Relaxed surfaces of Ni2B (I4/mcm)

Miller indices refer to the conventional cell with roughly a = 5.0 Å, c = 4.2 Å. A slab's termination, or an adsorbate's site, needn't be the most stable one. Unless it was free, the lattice is the bulk crystal's, which may come from another functional.

A (101) slab (6 B and 12 Ni atoms), relaxed in RPBE:
18
Lattice="4.144 0 0 -1.1158 3.9909 0 0 0 22.6597" pbc="T T F"
Ni 2.627 2.227 7.069
B 0.562 2.699 7.375
Ni 0.661 0.629 7.474
Ni 2.729 0.03 8.587
B 1.65 1.875 8.829
Ni -0.412 2.383 9.181
Ni 0.728 0.531 10.252
B 2.798 1.017 10.537
Ni 1.747 2.888 10.757
Ni -0.312 2.312 11.903
B 3.897 0.191 12.122
Ni 1.823 0.677 12.408
Ni 1.847 2.817 13.479
B -0.215 3.325 13.831
Ni -0.178 1.179 14.072
Ni 1.89 0.58 15.186
B 0.874 2.501 15.285
Ni 2.952 2.973 15.59

A (101) slab with H added as an adsorbate (12 B, 1 H and 24 Ni atoms), relaxed in RPBE with the first 22 atoms held:
37
Lattice="3.0282 3.9909 0 -5.2598 3.9909 0 0 0 22.6597" pbc="T T F"
Ni -1.517 2.227 5.819
Ni -2.633 6.218 5.819
B 0.562 2.699 6.125
B -0.554 6.689 6.125
Ni -4.599 4.62 6.224
Ni -0.455 4.62 6.224
Ni -2.531 4.021 7.337
Ni 1.613 4.021 7.337
B -3.609 5.866 7.579
B 0.535 5.866 7.579
Ni -0.412 2.383 7.931
Ni -1.527 6.374 7.931
Ni -4.532 4.522 9.002
Ni -0.388 4.522 9.002
B -2.462 5.008 9.287
B 1.682 5.008 9.287
Ni -2.397 2.888 9.507
Ni 1.747 2.888 9.507
Ni -0.312 2.312 10.653
Ni -1.428 6.303 10.653
B -0.247 0.191 10.872
B -1.363 4.182 10.872
Ni -3.442 4.671 11.164
Ni 0.703 4.666 11.156
Ni -2.297 2.816 12.218
Ni 1.84 2.813 12.229
B -4.361 3.315 12.579
B -0.205 3.307 12.589
Ni -0.174 1.17 12.824
Ni -1.299 5.164 12.816
Ni 0.778 4.58 13.913
B -3.257 2.478 14.024
Ni -3.369 4.524 13.964
B 0.875 2.493 14.072
Ni -1.197 2.983 14.331
Ni -2.288 6.945 14.365
H -3.593 5.928 15.056

A (101) slab with H added as an adsorbate (12 B, 1 H and 24 Ni atoms), relaxed in RPBE with the first 22 atoms held:
37
Lattice="3.0282 3.9909 0 -5.2598 3.9909 0 0 0 22.6597" pbc="T T F"
Ni -1.517 2.227 5.819
Ni -2.633 6.218 5.819
B 0.562 2.699 6.125
B -0.554 6.689 6.125
Ni -4.599 4.62 6.224
Ni -0.455 4.62 6.224
Ni -2.531 4.021 7.337
Ni 1.613 4.021 7.337
B -3.609 5.866 7.579
B 0.535 5.866 7.579
Ni -0.412 2.383 7.931
Ni -1.527 6.374 7.931
Ni -4.532 4.522 9.002
Ni -0.388 4.522 9.002
B -2.462 5.008 9.287
B 1.682 5.008 9.287
Ni -2.397 2.888 9.507
Ni 1.747 2.888 9.507
Ni -0.312 2.312 10.653
Ni -1.428 6.303 10.653
B -0.247 0.191 10.872
B -1.363 4.182 10.872
Ni -3.445 4.666 11.164
Ni 0.705 4.669 11.155
Ni -2.296 2.817 12.22
Ni 1.856 2.818 12.22
B -4.357 3.315 12.598
B -0.213 3.316 12.582
Ni -0.166 1.156 12.824
Ni -1.304 5.157 12.808
Ni 0.786 4.579 13.907
B -3.237 2.502 14.013
B 0.843 2.513 14.012
Ni -3.395 4.577 14.02
Ni -1.202 2.988 14.344
Ni -2.321 6.865 14.387
H -2.33 5.324 14.994
